Relaxed structures from a DFT study of one Ru atom on free-standing monolayer 1H-WSe2 with a vacancy of one W and three of its Se neighbours (cut from the upper face)

They can include metastable forms and reference structures, such as a clean host or a free molecule. Learned potentials proposed many of the starting structures, and made any amorphous part.

A slab (RuSe51W26, net moment 2 μB), relaxed in r2SCAN+rVV10:
78
Lattice="14.8463 8.5715 0 -14.8463 8.5715 0 0 0 17" pbc="T T F"
Se 13.054 7.537 6.59
Se -3.29 1.898 6.815
Se 9.838 7.622 6.814
Se -3.333 13.258 6.789
Se 1.699 4.725 6.902
Se 4.935 4.743 6.946
Se -1.635 4.765 6.85
Se -3.297 7.624 6.921
Se 0.029 7.62 6.93
Se 3.319 7.639 6.944
Se 6.59 7.631 6.929
Se -11.572 10.375 6.948
Se -4.957 10.445 6.923
Se -1.608 10.507 6.907
Se 8.259 10.508 6.949
Se -6.631 13.308 6.893
Se 0.094 13.504 6.902
Se -8.26 4.783 7.015
Se -4.944 4.754 6.956
Se -9.982 7.606 7.019
Se -6.622 7.601 6.97
Se -8.267 10.446 6.953
Se 1.683 10.524 6.957
Se 4.964 10.507 6.984
Se 3.322 13.385 7
Se 0.105 1.386 7.734
Ru 0.161 16.159 8.024
W -1.653 2.86 8.445
W 11.586 8.477 8.366
W -1.794 14.33 8.407
W -4.926 14.281 8.495
W -4.874 2.815 8.582
W 1.74 2.898 8.6
W -6.574 5.709 8.645
W -3.257 5.709 8.582
W 0.024 5.661 8.56
W 3.298 5.73 8.61
W 6.604 5.715 8.582
W -8.265 8.561 8.642
W -4.943 8.559 8.605
W -1.641 8.587 8.571
W 1.669 8.594 8.602
W 4.967 8.578 8.62
W 8.279 8.568 8.571
W -9.913 11.407 8.615
W -6.597 11.422 8.585
W -3.288 11.441 8.553
W 0.011 11.501 8.582
W -9.919 5.727 8.697
W -11.615 8.558 8.709
W 6.626 11.431 8.65
W 3.314 11.462 8.659
W 1.761 14.333 8.717
Se -1.606 4.669 10.205
Se 0.002 7.595 10.22
Se 10.026 7.604 10.152
Se 11.771 10.285 10.151
Se -4.925 10.491 10.243
Se -1.632 10.509 10.225
Se -6.556 13.353 10.213
Se -3.284 13.405 10.188
Se -0.102 13.452 10.195
Se 1.361 16.34 10.155
Se 3.26 1.911 10.323
Se -4.874 4.719 10.261
Se -8.213 4.761 10.326
Se 1.64 4.76 10.282
Se 4.963 4.766 10.259
Se -6.581 7.623 10.298
Se -3.266 7.613 10.251
Se 3.305 7.633 10.278
Se 6.648 7.613 10.257
Se -9.933 7.66 10.34
Se -8.24 10.493 10.276
Se 1.618 10.509 10.268
Se 4.974 10.467 10.306
Se 8.33 10.452 10.265
Se 3.309 13.322 10.41

A slab (RuSe51W26), relaxed in r2SCAN+rVV10:
78
Lattice="14.8463 8.5715 0 -14.8463 8.5715 0 0 0 17" pbc="T T F"
Se 8.227 4.774 6.741
Se 9.946 7.675 6.734
Se -3.247 13.384 6.734
Se -3.183 1.917 6.811
Se 4.868 4.725 6.779
Se -8.308 4.796 6.827
Se -4.96 4.76 6.803
Se -6.656 7.622 6.8
Se -3.309 7.607 6.795
Se -0.021 7.585 6.827
Se 3.252 7.602 6.801
Se 6.577 7.634 6.761
Se -8.34 10.461 6.779
Se -4.966 10.486 6.761
Se -1.647 10.504 6.787
Se 1.621 10.503 6.804
Se 4.912 10.509 6.796
Se 8.252 10.5 6.786
Se 0.048 13.463 6.811
Se 2.998 1.754 6.9
Se 1.56 4.638 6.88
Se -1.613 4.682 6.854
Se -10.068 7.638 6.879
Se 3.227 13.44 6.854
Se 13.521 7.83 6.965
W 6.566 5.712 8.408
W 9.917 5.749 8.385
W 11.611 8.548 8.397
W -4.975 8.584 8.439
W 4.925 8.578 8.439
W 8.262 8.573 8.422
W -6.637 11.438 8.408
W -3.311 11.476 8.422
W -1.657 14.388 8.398
Ru 0.326 0.212 8.502
W -4.928 2.847 8.457
W 4.853 2.825 8.456
W -6.622 5.717 8.469
W -3.311 5.7 8.473
W -0.025 5.685 8.522
W 3.254 5.689 8.472
W -8.312 8.581 8.471
W -1.672 8.588 8.459
W 1.62 8.585 8.47
W 6.581 11.436 8.458
W -0.019 11.487 8.458
W 3.26 11.46 8.474
W 4.891 14.314 8.523
W -1.563 2.812 8.565
W 1.5 2.792 8.628
W -11.697 8.509 8.625
W 1.633 14.417 8.566
Se 8.248 4.786 10.05
Se -4.963 4.746 10.127
Se 4.934 4.75 10.095
Se -6.623 7.639 10.116
Se -3.33 7.635 10.115
Se -0.031 7.642 10.142
Se 3.284 7.622 10.116
Se 6.599 7.613 10.078
Se 9.955 7.614 10.07
Se 11.577 10.383 10.121
Se -8.285 10.505 10.094
Se -4.974 10.515 10.078
Se -1.681 10.52 10.103
Se 1.608 10.506 10.128
Se 4.927 10.476 10.115
Se 8.249 10.463 10.103
Se 6.583 13.33 10.141
Se -3.296 13.422 10.069
Se -0.087 13.442 10.122
Se 3.26 1.905 10.223
Se -1.694 4.739 10.179
Se 1.633 4.761 10.205
Se -9.925 7.641 10.204
Se 3.236 13.341 10.179
Se -0.078 1.798 10.266
Se 1.501 16.212 10.264

A slab (RuSe51W26), relaxed in r2SCAN+rVV10:
78
Lattice="14.8463 8.5715 0 -14.8463 8.5715 0 0 0 17" pbc="T T F"
Se -1.658 4.847 6.725
Se 9.818 7.583 6.724
Se 0.059 1.797 6.836
Se -3.279 1.893 6.775
Se 1.681 4.764 6.813
Se -3.286 13.305 6.813
Se -1.53 16.193 6.833
Se -4.96 4.726 6.913
Se 4.933 4.737 6.879
Se -9.965 7.598 6.936
Se -6.623 7.593 6.933
Se -3.32 7.632 6.887
Se 3.306 7.64 6.89
Se 6.576 7.631 6.887
Se 0.014 7.665 6.86
Se -11.586 10.386 6.881
Se -8.279 10.443 6.905
Se -4.963 10.46 6.89
Se -1.636 10.503 6.879
Se 1.662 10.52 6.905
Se 4.959 10.511 6.933
Se 8.273 10.504 6.913
Se -6.632 13.298 6.86
Se 0.059 13.412 6.881
Se 3.284 13.403 6.936
Se -8.266 4.772 6.97
W -1.519 2.963 8.34
W 11.519 8.405 8.339
W 1.585 2.875 8.441
W -1.697 14.334 8.441
W -4.841 2.795 8.53
W -3.27 5.688 8.52
W -0.001 5.703 8.47
W 3.282 5.709 8.535
W 6.585 5.708 8.533
W 9.907 5.72 8.47
W -1.65 8.586 8.533
W 1.654 8.595 8.549
W 8.285 8.559 8.519
W -6.616 11.412 8.549
W -3.303 11.446 8.536
W 4.908 2.841 8.552
W -9.939 5.738 8.629
W -6.581 5.696 8.608
W -11.604 8.565 8.601
W -8.282 8.555 8.589
W -4.959 8.569 8.571
W 4.946 8.582 8.571
W 6.623 11.423 8.608
W -0.007 11.472 8.553
W 3.297 11.466 8.589
W 1.626 14.338 8.601
Ru 14.065 9.019 8.697
Se -13.654 7.883 9.805
Se -2.803 1.617 10.072
Se -1.586 4.697 10.142
Se 9.985 7.596 10.142
Se 3.159 1.931 10.203
Se -4.865 4.689 10.216
Se 1.586 4.717 10.164
Se 4.932 4.756 10.205
Se 8.266 4.775 10.173
Se -3.282 7.596 10.2
Se -0.002 7.597 10.173
Se 3.284 7.608 10.217
Se 6.627 7.616 10.2
Se 8.352 10.44 10.216
Se -8.282 10.484 10.226
Se -4.946 10.495 10.217
Se -1.653 10.494 10.205
Se 1.626 10.502 10.226
Se -3.292 13.411 10.164
Se -0.093 13.443 10.203
Se -8.245 4.76 10.274
Se -6.599 7.618 10.255
Se -9.973 7.67 10.276
Se 4.949 10.478 10.255
Se 3.217 13.373 10.276

A slab (RuSe51W26), relaxed in r2SCAN+rVV10:
78
Lattice="14.8463 8.5715 0 -14.8463 8.5715 0 0 0 17" pbc="T T F"
Se -0.001 1.852 6.722
Se -13.245 7.647 6.724
Se 13.242 7.646 6.722
Se -3.281 1.894 6.835
Se 3.28 1.894 6.835
Se -0.001 13.356 6.835
Se -8.221 4.746 6.937
Se 8.219 4.746 6.937
Se -1.665 4.778 6.856
Se 1.663 4.777 6.856
Se -9.878 7.624 6.856
Se 9.876 7.624 6.856
Se -0.001 7.652 6.937
Se -3.306 13.314 6.856
Se 3.304 13.314 6.856
Se -4.937 4.74 6.953
Se 4.935 4.74 6.953
Se -6.592 7.613 6.961
Se -3.299 7.629 6.961
Se 3.297 7.629 6.961
Se 6.59 7.614 6.961
Se -8.274 10.477 6.953
Se -4.958 10.473 6.961
Se -1.638 10.499 6.953
Se 1.636 10.499 6.953
Se 4.957 10.473 6.961
Se 8.273 10.477 6.953
Ru -0.003 0.002 8.298
W -1.521 2.808 8.412
W 1.52 2.809 8.412
W -11.655 8.484 8.412
W 11.653 8.484 8.412
W -1.673 14.422 8.412
W 1.671 14.422 8.412
W -9.923 5.729 8.541
W -0.001 5.686 8.541
W 9.922 5.729 8.541
W -4.875 2.815 8.591
W 4.874 2.815 8.591
W -6.587 5.7 8.617
W -3.278 5.689 8.595
W 3.276 5.688 8.595
W 6.585 5.7 8.618
W -8.283 8.565 8.595
W -4.949 8.572 8.63
W -1.644 8.589 8.617
W 1.642 8.59 8.617
W 4.948 8.572 8.63
W 8.281 8.565 8.595
W -6.618 11.425 8.618
W 6.616 11.426 8.618
W -3.289 11.461 8.595
W -0.001 11.514 8.591
W 3.287 11.461 8.595
Se -3.017 1.742 10.138
Se 3.016 1.742 10.137
Se -0.001 13.66 10.138
Se -1.583 4.632 10.183
Se 1.581 4.631 10.183
Se -10.045 7.626 10.184
Se 10.044 7.626 10.183
Se -3.221 13.457 10.183
Se 3.219 13.457 10.183
Se -4.906 4.715 10.268
Se 4.904 4.715 10.268
Se -8.282 4.781 10.253
Se 8.28 4.781 10.253
Se -6.626 7.614 10.277
Se -3.282 7.598 10.277
Se -0.001 7.581 10.252
Se 3.28 7.598 10.277
Se 6.625 7.614 10.278
Se -8.311 10.462 10.268
Se -4.94 10.503 10.278
Se -1.632 10.538 10.267
Se 1.63 10.538 10.268
Se 4.939 10.503 10.278
Se 8.31 10.462 10.268

A slab (RuSe51W26), relaxed in r2SCAN+rVV10:
78
Lattice="14.8463 8.5715 0 -14.8463 8.5715 0 0 0 17" pbc="T T F"
Se 0.058 1.788 6.734
Se -1.52 16.199 6.734
Se -3.279 1.893 6.778
Se 1.675 4.726 6.821
Se -1.654 4.75 6.795
Se 9.905 7.629 6.795
Se -3.256 13.329 6.821
Se -4.954 4.738 6.906
Se 4.944 4.733 6.873
Se -9.975 7.601 6.931
Se -6.619 7.601 6.922
Se -3.303 7.611 6.884
Se 0.011 7.63 6.858
Se 3.31 7.623 6.885
Se 6.604 7.627 6.884
Se -11.597 10.369 6.88
Se -8.27 10.45 6.897
Se -4.947 10.465 6.885
Se -1.627 10.495 6.873
Se 1.661 10.508 6.897
Se 4.954 10.503 6.922
Se 8.266 10.492 6.906
Se -6.602 13.318 6.858
Se 0.067 13.43 6.88
Se 3.276 13.409 6.931
Se -8.268 4.773 6.951
W -1.519 2.78 8.374
W 1.543 2.799 8.436
W 11.678 8.496 8.374
W -1.653 14.407 8.435
Ru -0.344 0.198 8.495
W -4.873 2.813 8.545
W 4.908 2.834 8.543
W -3.274 5.677 8.529
W 0.005 5.673 8.477
W 3.292 5.688 8.526
W 6.602 5.705 8.53
W -1.639 8.573 8.531
W 1.652 8.575 8.542
W 8.293 8.568 8.529
W -6.601 11.424 8.541
W -3.28 11.448 8.526
W -0.001 11.475 8.543
W -4.91 14.302 8.477
W -9.937 5.737 8.616
W -6.586 5.7 8.592
W -11.632 8.535 8.603
W -8.282 8.56 8.578
W -4.945 8.566 8.561
W 4.955 8.571 8.561
W 6.617 11.425 8.592
W 3.292 11.464 8.578
W 1.638 14.377 8.603
Se -13.542 7.818 10.036
Se -3.018 1.742 10.099
Se -1.58 4.627 10.121
Se 1.594 4.669 10.146
Se 10.049 7.626 10.121
Se -3.247 13.428 10.146
Se 3.163 1.904 10.189
Se -4.888 4.713 10.221
Se 4.94 4.747 10.197
Se -6.597 7.622 10.239
Se -3.272 7.591 10.2
Se 0.002 7.573 10.173
Se 3.29 7.594 10.205
Se 6.637 7.609 10.199
Se 8.321 10.448 10.221
Se -8.272 10.488 10.214
Se -4.932 10.497 10.205
Se -1.641 10.491 10.197
Se 1.627 10.491 10.214
Se 4.947 10.473 10.239
Se -6.558 13.355 10.173
Se -0.068 13.451 10.189
Se -8.247 4.761 10.259
Se -9.966 7.662 10.266
Se 3.227 13.371 10.266
